Relaxed point defects in BiGaSe3 (Ama2)

Each is one defect in a periodic cell, named by the atoms that it adds and removes. Nearby atoms may have rearranged, and its site needn't be the most stable one. Unless it was free, the lattice is the bulk crystal's, which may come from another functional.

Ga in place of one Se atom (Bi10Ga11Se29, charge +5), relaxed in r2SCAN+rVV10:
50
Lattice="8.0315 0 -6.4723 4.0158 11.1311 3.2362 4.0158 0 12.9447" pbc="T T T"
Ga 7.037 2.331 -2.757
Se 7.053 4.583 -1.907
Se 9.11 1.416 -1.739
Se 5.087 1.315 -1.637
Bi 5.093 3.464 0.106
Bi 9.06 3.507 0.082
Ga 8.973 8.495 0.754
Se 6.932 9.621 1.25
Se 11.005 9.63 1.267
Se 3.083 1.851 1.385
Se 7.119 1.852 1.408
Se 4.903 6.318 1.542
Se 8.921 6.306 1.492
Bi 2.956 7.316 3.115
Bi 11 7.604 3.245
Bi 6.949 7.725 3.358
Ga 11.192 2.432 3.635
Ga 3.06 2.49 3.672
Ga 7.008 2.485 3.673
Se 11.276 4.744 4.466
Se 4.806 9.109 4.51
Se 8.992 9.345 4.501
Se 12.977 9.319 4.489
Se 9.099 1.364 4.612
Se 7.052 4.781 4.581
Se 5.071 1.439 4.716
Se 3.159 4.661 4.744
Bi 9.209 4.292 6.123
Bi 5.013 3.546 6.574
Ga 4.986 8.429 6.767
Ga 12.983 8.584 6.751
Ga 8.999 8.789 6.792
Ga 9.095 1.451 7.031
Se 12.997 6.322 7.609
Se 3.064 1.872 7.819
Se 8.918 6.488 7.765
Se 15.008 9.525 7.829
Se 6.956 1.482 7.939
Se 11.225 1.456 7.948
Se 4.93 6.34 7.912
Se 6.936 9.584 7.866
Se 11.049 9.569 7.921
Bi 10.97 7.165 9.486
Bi 6.847 7.639 9.862
Ga 7.136 2.298 10.21
Se 9.101 8.959 10.962
Se 7.035 4.532 11.143
Se 5.062 1.334 11.186
Bi 5.205 3.457 12.993
Ga 8.923 8.424 13.244

Ga in place of one Se atom (Bi10Ga11Se29, charge -1), loosely relaxed in r2SCAN+rVV10:
50
Lattice="8.0315 0 -6.4723 4.0158 11.1311 3.2362 4.0158 0 12.9447" pbc="T T T"
Ga 6.913 2.433 -2.941
Se 4.858 1.549 -1.936
Ga 8.977 1.725 -1.904
Se 7.016 4.69 -1.863
Se 9.086 9.124 -1.904
Bi 5.005 3.624 -0.054
Bi 8.922 3.346 0.262
Ga 9.086 8.711 0.42
Se 3.041 1.9 1.211
Se 6.844 1.778 1.335
Se 5.083 6.363 1.434
Se 9.133 6.537 1.383
Se 7.02 9.684 1.426
Se 11.167 9.769 1.43
Bi 7.108 7.538 3.245
Bi 11.073 7.582 3.265
Bi 3.065 7.39 3.356
Ga 3.071 2.226 3.575
Ga 6.978 2.536 3.564
Ga 11.024 2.648 3.596
Se 2.797 4.542 4.536
Se 6.89 4.759 4.514
Se 9.02 1.573 4.573
Se 11.036 4.829 4.625
Se 5.044 9.127 4.574
Se 9.073 9.188 4.607
Se 13.112 9.167 4.647
Se 5.116 1.446 4.701
Bi 4.848 3.684 6.373
Bi 8.944 3.679 6.425
Bi 13.003 3.531 6.584
Ga 13.085 8.537 6.927
Ga 5.063 8.585 6.865
Ga 9.092 8.592 6.9
Se 10.858 1.974 7.648
Se 3.048 1.894 7.83
Se 6.924 2.125 7.763
Se 13.092 6.349 7.927
Se 5.046 6.408 7.881
Se 9.055 6.4 7.897
Se 11.095 9.607 7.945
Se 7.055 9.665 7.895
Se 15.093 9.573 7.965
Bi 11.075 7.411 9.813
Bi 7.047 7.548 9.785
Ga 6.922 2.691 10.05
Se 4.975 1.564 11.077
Se 9.082 9.111 11.08
Se 6.958 4.829 11.173
Ga 9.042 8.546 13.375

Ga in place of one Se atom (Bi10Ga11Se29, charge -3), loosely relaxed in r2SCAN+rVV10:
50
Lattice="8.0315 0 -6.4723 4.0158 11.1311 3.2362 4.0158 0 12.9447" pbc="T T T"
Ga 6.985 2.537 -2.8
Se 8.981 8.905 -1.976
Se 4.982 1.508 -1.773
Se 9.004 1.465 -1.774
Se 6.987 4.706 -1.781
Bi 4.93 3.676 0.049
Bi 9.008 3.591 0.095
Ga 8.989 8.415 0.303
Se 5.104 6.457 1.229
Se 11.001 9.557 1.293
Se 2.954 2.016 1.399
Se 6.968 1.988 1.372
Se 7.058 9.613 1.354
Se 9.026 6.318 1.479
Bi 2.926 7.24 3.082
Bi 11.1 7.524 3.211
Bi 6.915 7.674 3.32
Ga 11.138 2.508 3.645
Ga 2.996 2.519 3.691
Ga 7.041 2.572 3.656
Se 9.059 9.144 4.521
Se 12.994 9.345 4.457
Se 9.066 1.51 4.633
Se 11.095 4.742 4.588
Se 7.022 4.769 4.642
Se 5.137 9.411 4.578
Se 5.056 1.507 4.705
Se 2.987 4.694 4.708
Bi 5.041 3.658 6.535
Bi 9.09 3.655 6.494
Bi 13.043 3.804 6.627
Ga 13.014 8.291 6.676
Ga 9.053 8.55 6.82
Ga 5.054 8.599 6.764
Se 2.997 2.009 7.79
Se 7.099 2.058 7.803
Se 5.066 6.444 7.84
Se 8.848 6.355 7.784
Se 11.042 9.517 7.817
Se 7.063 9.669 7.839
Se 11.054 2.02 7.855
Ga 13.044 6.193 7.913
Se 14.954 9.539 7.906
Bi 11.058 7.204 9.53
Bi 7.102 7.834 9.898
Ga 6.945 2.533 10.136
Se 5.035 1.267 10.891
Se 7.004 4.753 11.11
Se 8.939 9.504 11.071
Ga 8.936 8.723 13.279

Ga in place of one Se atom (Bi10Ga11Se29, charge +2, atomic moments summing to 0.6 μB), relaxed in r2SCAN+rVV10:
50
Lattice="8.0315 0 -6.4723 4.0158 11.1311 3.2362 4.0158 0 12.9447" pbc="T T T"
Bi 11.041 7.616 -3.207
Ga 6.998 2.49 -2.619
Se 4.915 1.53 -1.664
Se 6.934 4.715 -1.69
Se 9.045 1.48 -1.602
Bi 9.057 3.669 0.145
Bi 5.05 3.564 0.235
Ga 8.997 8.629 0.258
Se 10.996 9.756 1.22
Se 9.087 6.479 1.349
Se 6.977 9.606 1.314
Se 4.988 6.345 1.411
Se 7.055 1.994 1.469
Se 3.131 1.665 1.593
Bi 7.072 7.473 3.161
Bi 11.052 7.778 3.176
Ga 3.055 2.454 3.842
Ga 7.078 2.599 3.762
Ga 11.1 2.742 3.764
Se 13.091 9.499 4.299
Se 4.946 9.154 4.401
Se 8.961 9.247 4.454
Se 9.137 1.574 4.74
Se 3.004 4.716 4.661
Se 5.127 1.488 4.844
Se 7.134 4.793 4.763
Se 11.082 4.98 4.775
Ga 13.061 5.816 6.161
Ga 13.068 8.351 6.392
Bi 9.041 3.63 6.645
Bi 5.029 3.695 6.581
Ga 9.038 8.53 6.704
Ga 4.974 8.645 6.737
Se 11.184 9.419 7.637
Se 7.05 9.684 7.673
Se 4.962 6.496 7.799
Se 3.049 2.121 7.95
Se 8.994 6.411 7.851
Se 7.032 2.118 7.968
Se 10.906 1.723 8.066
Bi 6.948 7.641 9.576
Bi 11.031 7.528 9.693
Ga 6.975 2.709 10.266
Se 9.152 9.087 10.903
Se 13.012 9.25 10.918
Se 5.007 1.473 11.124
Se 7.018 4.942 11.274
Ga 9.06 8.459 13.223
Bi 5.028 2.997 13.473
Se 6.94 9.436 14.085

Ga in place of one Se atom (Bi10Ga11Se29, charge -2, atomic moments summing to 0.6 μB), loosely relaxed in r2SCAN+rVV10:
50
Lattice="8.0315 0 -6.4723 4.0158 11.1311 3.2362 4.0158 0 12.9447" pbc="T T T"
Bi 10.858 7.411 -3.307
Ga 6.984 2.578 -2.805
Se 8.99 9.121 -1.919
Se 4.988 1.513 -1.794
Se 9.013 1.5 -1.797
Se 6.986 4.754 -1.784
Bi 4.948 3.648 0.048
Bi 9.014 3.599 0.077
Ga 8.995 8.489 0.347
Se 4.974 6.416 1.344
Se 11.014 9.584 1.334
Se 2.973 2.009 1.389
Se 6.984 1.989 1.367
Se 9.038 6.354 1.441
Se 7.019 9.593 1.389
Bi 11.097 7.541 3.239
Bi 6.937 7.567 3.298
Ga 11.122 2.51 3.629
Ga 3.001 2.566 3.671
Ga 7.037 2.582 3.652
Se 13.029 9.369 4.404
Se 9.032 9.108 4.536
Se 9.058 1.514 4.638
Se 11.088 4.735 4.599
Se 5.051 9.242 4.558
Se 5.042 1.515 4.681
Se 2.992 4.741 4.689
Se 7.021 4.771 4.663
Bi 5.027 3.63 6.536
Bi 9.077 3.635 6.502
Bi 13.036 3.737 6.595
Ga 13.04 8.356 6.606
Ga 9.067 8.522 6.835
Ga 5.042 8.563 6.797
Se 2.987 1.986 7.779
Se 7.079 2.039 7.791
Ga 13.04 6.22 7.78
Se 11.081 9.542 7.783
Se 7.071 9.625 7.831
Se 11.04 2.009 7.858
Se 5.06 6.41 7.863
Se 8.987 6.359 7.883
Se 14.96 9.574 7.85
Bi 11.165 7.379 9.622
Bi 7.061 7.701 9.836
Ga 6.945 2.531 10.12
Se 5.027 1.276 10.886
Se 8.999 9.299 11.047
Se 6.992 4.742 11.124
Ga 8.949 8.635 13.301

Ga in place of one Bi atom (Bi9Ga11Se30, charge -2), relaxed in r2SCAN+rVV10:
50
Lattice="8.0315 0 -6.4723 4.0158 11.1311 3.2362 4.0158 0 12.9447" pbc="T T T"
Bi 11.009 7.48 -3.275
Ga 6.991 2.6 -2.9
Se 9.03 1.533 -1.861
Se 4.98 1.557 -1.858
Se 9.027 9.141 -1.937
Se 6.991 4.773 -1.838
Bi 9.018 3.621 -0.005
Bi 4.872 3.57 0.052
Ga 9.043 8.573 0.357
Se 3.002 1.891 1.32
Se 7.022 2.017 1.328
Se 5.024 6.392 1.377
Se 9.026 6.384 1.354
Se 7.036 9.634 1.381
Se 11.052 9.624 1.371
Bi 11.039 7.422 3.255
Bi 7.013 7.505 3.256
Ga 3.012 2.572 3.554
Ga 7.057 2.636 3.61
Ga 11.135 2.66 3.627
Se 9.051 9.113 4.543
Se 5.053 1.546 4.61
Se 9.084 1.565 4.593
Se 3.015 4.758 4.599
Se 11.062 4.83 4.641
Se 5.017 9.113 4.55
Se 13.053 9.088 4.55
Se 7.048 4.8 4.658
Bi 5.046 3.609 6.494
Bi 9.173 3.57 6.536
Ga 5.023 8.558 6.847
Ga 9.028 8.571 6.841
Ga 13.05 8.55 6.853
Se 11.03 1.902 7.811
Se 3.009 2.036 7.798
Se 7.045 2.036 7.806
Se 9.042 6.383 7.84
Se 13.058 6.357 7.825
Se 11.04 9.638 7.85
Se 5.025 6.366 7.852
Se 7.031 9.626 7.851
Se 15.072 9.647 7.852
Bi 7.056 7.439 9.745
Bi 11.086 7.455 9.68
Ga 6.942 2.65 10.106
Se 9.044 9.103 11.013
Se 5.023 1.515 11.066
Se 7.008 4.822 11.124
Ga 5.015 3.575 13.038
Ga 9.036 8.579 13.31

Ga in place of one Bi atom (Bi9Ga11Se30, charge -1, atomic moments summing to 0.7 μB), loosely relaxed in r2SCAN+rVV10:
50
Lattice="8.0315 0 -6.4723 4.0158 11.1311 3.2362 4.0158 0 12.9447" pbc="T T T"
Bi 11.014 7.462 -3.275
Ga 7.034 2.661 -2.886
Se 9.032 1.539 -1.863
Se 5.028 1.569 -1.894
Se 9.04 9.118 -1.943
Se 7.001 4.813 -1.795
Bi 4.928 3.623 0.025
Bi 9.012 3.609 0.032
Ga 9.037 8.544 0.35
Se 6.998 1.992 1.325
Se 2.887 2.106 1.288
Se 5.04 6.372 1.387
Se 9.01 6.366 1.376
Se 7.032 9.619 1.365
Se 11.045 9.601 1.379
Bi 11.03 7.44 3.258
Bi 7.014 7.524 3.263
Ga 2.989 2.633 3.583
Ga 7.046 2.62 3.603
Ga 11.1 2.646 3.645
Se 4.995 9.111 4.549
Se 9.042 9.127 4.545
Se 13.051 9.069 4.544
Se 5.021 1.544 4.577
Se 9.068 1.556 4.606
Se 7.048 4.8 4.632
Se 3.006 4.793 4.666
Se 11.16 4.795 4.738
Bi 5.049 3.612 6.486
Bi 9.123 3.637 6.497
Ga 13.05 8.446 6.827
Ga 5.015 8.531 6.842
Ga 9.029 8.545 6.835
Se 3.027 2.037 7.82
Se 7.053 2.035 7.82
Se 11.163 2.135 7.763
Se 13.056 6.251 7.822
Se 7.027 9.602 7.85
Se 11.066 9.591 7.816
Se 15.05 9.595 7.809
Se 5.018 6.346 7.866
Se 9.038 6.36 7.85
Bi 7.046 7.451 9.744
Bi 11.088 7.454 9.68
Ga 6.973 2.639 10.112
Se 9.055 9.095 10.998
Se 5.024 1.535 11.123
Se 6.92 4.787 11.214
Ga 5.025 3.507 12.899
Ga 9.039 8.547 13.293

Bi in place of one Se atom (Bi11Ga10Se29, charge -1), relaxed in r2SCAN+rVV10:
50
Lattice="8.0315 0 -6.4723 4.0158 11.1311 3.2362 4.0158 0 12.9447" pbc="T T T"
Bi 10.987 7.697 -3.125
Ga 7.029 2.573 -2.842
Se 5.032 1.48 -1.85
Se 9.052 1.524 -1.826
Se 7.034 4.754 -1.832
Bi 5.035 3.632 0.019
Bi 9.026 3.647 0.037
Ga 9.038 8.62 0.335
Se 7.013 1.957 1.327
Se 5.099 6.32 1.286
Se 3.005 2.004 1.353
Se 9.061 6.414 1.375
Se 6.976 9.604 1.448
Se 11.101 9.623 1.475
Bi 6.994 7.453 3.21
Bi 11.037 7.513 3.275
Ga 7.017 2.524 3.618
Ga 11.042 2.539 3.622
Ga 3.006 2.611 3.636
Se 8.997 9.122 4.512
Se 13.094 9.089 4.538
Se 5.005 1.487 4.64
Se 9.039 1.455 4.619
Se 7.021 4.71 4.628
Se 11.023 4.726 4.634
Se 5.069 9.161 4.583
Se 3.004 4.781 4.682
Bi 4.997 3.595 6.506
Bi 9.021 3.611 6.477
Ga 8.998 8.444 6.769
Ga 13.077 8.449 6.806
Ga 5.006 8.544 6.864
Se 11.02 9.542 7.734
Se 3.001 1.96 7.804
Se 7.006 1.966 7.813
Se 11.06 1.984 7.81
Se 8.981 6.289 7.791
Se 7.053 9.566 7.842
Se 13.076 6.329 7.896
Se 4.997 6.354 7.875
Bi 7.074 7.453 9.694
Bi 11.126 7.664 9.794
Ga 7.028 2.55 10.104
Bi 13.05 9.748 10.877
Se 9.014 9.173 10.99
Se 5.025 1.488 11.117
Se 7.021 4.741 11.108
Bi 5.02 3.625 12.984
Ga 9.083 8.5 13.261
Se 7.068 9.573 14.238

Bi in place of one Ga atom (Bi11Ga9Se30, charge +2), relaxed in r2SCAN+rVV10:
50
Lattice="8.0315 0 -6.4723 4.0158 11.1311 3.2362 4.0158 0 12.9447" pbc="T T T"
Ga 7.03 2.603 -2.903
Se 5.041 1.537 -1.872
Se 9.044 1.536 -1.885
Se 7.029 4.792 -1.86
Se 9.049 9.137 -1.933
Bi 5.023 3.606 0.009
Bi 9.04 3.566 0.032
Ga 9.032 8.565 0.361
Se 3.047 1.934 1.301
Se 7.021 1.962 1.302
Se 5.031 6.376 1.418
Se 9.039 6.378 1.378
Se 7.079 9.643 1.407
Se 11.045 9.612 1.391
Bi 10.997 7.436 3.193
Bi 3.082 7.48 3.329
Bi 7.055 7.505 3.27
Ga 3.01 2.608 3.573
Ga 7.024 2.6 3.585
Ga 11.047 2.601 3.598
Se 13.063 9.322 4.262
Se 9.058 9.153 4.544
Se 5.016 1.524 4.599
Se 9.043 1.52 4.593
Se 3.023 4.781 4.638
Se 5.038 9.146 4.558
Se 7.038 4.758 4.66
Se 11.074 4.758 4.68
Bi 5.026 3.566 6.498
Bi 9.028 3.573 6.492
Ga 4.981 8.53 6.837
Ga 8.947 8.566 6.819
Bi 13.055 8.674 6.819
Se 3.006 1.948 7.793
Se 7.021 1.937 7.785
Se 11.04 1.905 7.774
Se 4.999 6.341 7.847
Se 9.056 6.395 7.846
Se 6.969 9.611 7.866
Se 13.043 6.231 7.971
Se 10.829 9.759 7.975
Bi 7.04 7.392 9.637
Bi 10.993 7.527 9.824
Ga 7.041 2.595 10.062
Se 8.978 9.115 11.047
Se 5.035 1.506 11.071
Se 6.991 4.765 11.128
Bi 5.018 3.507 13.006
Ga 9.14 8.537 13.333
Se 7.257 9.744 14.462

Bi in place of one Ga atom (Bi11Ga9Se30, charge +1, atomic moments summing to 0.7 μB), relaxed in r2SCAN+rVV10:
50
Lattice="8.0315 0 -6.4723 4.0158 11.1311 3.2362 4.0158 0 12.9447" pbc="T T T"
Ga 7.026 2.595 -2.891
Se 5.033 1.534 -1.862
Se 9.04 1.526 -1.872
Se 9.029 9.143 -1.945
Se 7.026 4.768 -1.83
Bi 5.021 3.607 0.021
Bi 9.04 3.568 0.039
Ga 9.031 8.542 0.339
Se 3.029 1.936 1.308
Se 7.018 1.957 1.309
Se 11.03 9.615 1.332
Se 5.036 6.37 1.429
Se 9.036 6.365 1.369
Se 7.085 9.626 1.394
Bi 11.022 7.48 3.177
Bi 3.073 7.482 3.339
Bi 7.07 7.511 3.273
Ga 3.003 2.598 3.579
Ga 7.024 2.595 3.587
Ga 11.056 2.602 3.599
Se 13.058 9.349 4.199
Se 9.076 9.165 4.536
Se 5.014 1.519 4.591
Se 9.047 1.515 4.589
Se 5.062 9.154 4.551
Se 3.022 4.759 4.654
Se 7.031 4.755 4.652
Se 11.044 4.77 4.656
Bi 5.028 3.561 6.5
Bi 9.029 3.578 6.494
Ga 4.999 8.54 6.824
Ga 8.965 8.568 6.813
Bi 13.047 8.643 6.804
Se 3.009 1.943 7.795
Se 7.034 1.938 7.791
Se 11.038 1.922 7.783
Se 5.01 6.351 7.824
Se 9.049 6.388 7.831
Se 6.991 9.62 7.836
Se 10.803 9.74 8.018
Se 13.051 6.195 8.065
Bi 7.025 7.445 9.644
Bi 10.981 7.51 9.819
Ga 7.039 2.603 10.064
Se 5.043 1.512 11.063
Se 7.015 4.775 11.121
Se 8.973 9.121 11.066
Bi 5.017 3.536 12.993
Ga 9.119 8.538 13.35
Se 7.267 9.727 14.502
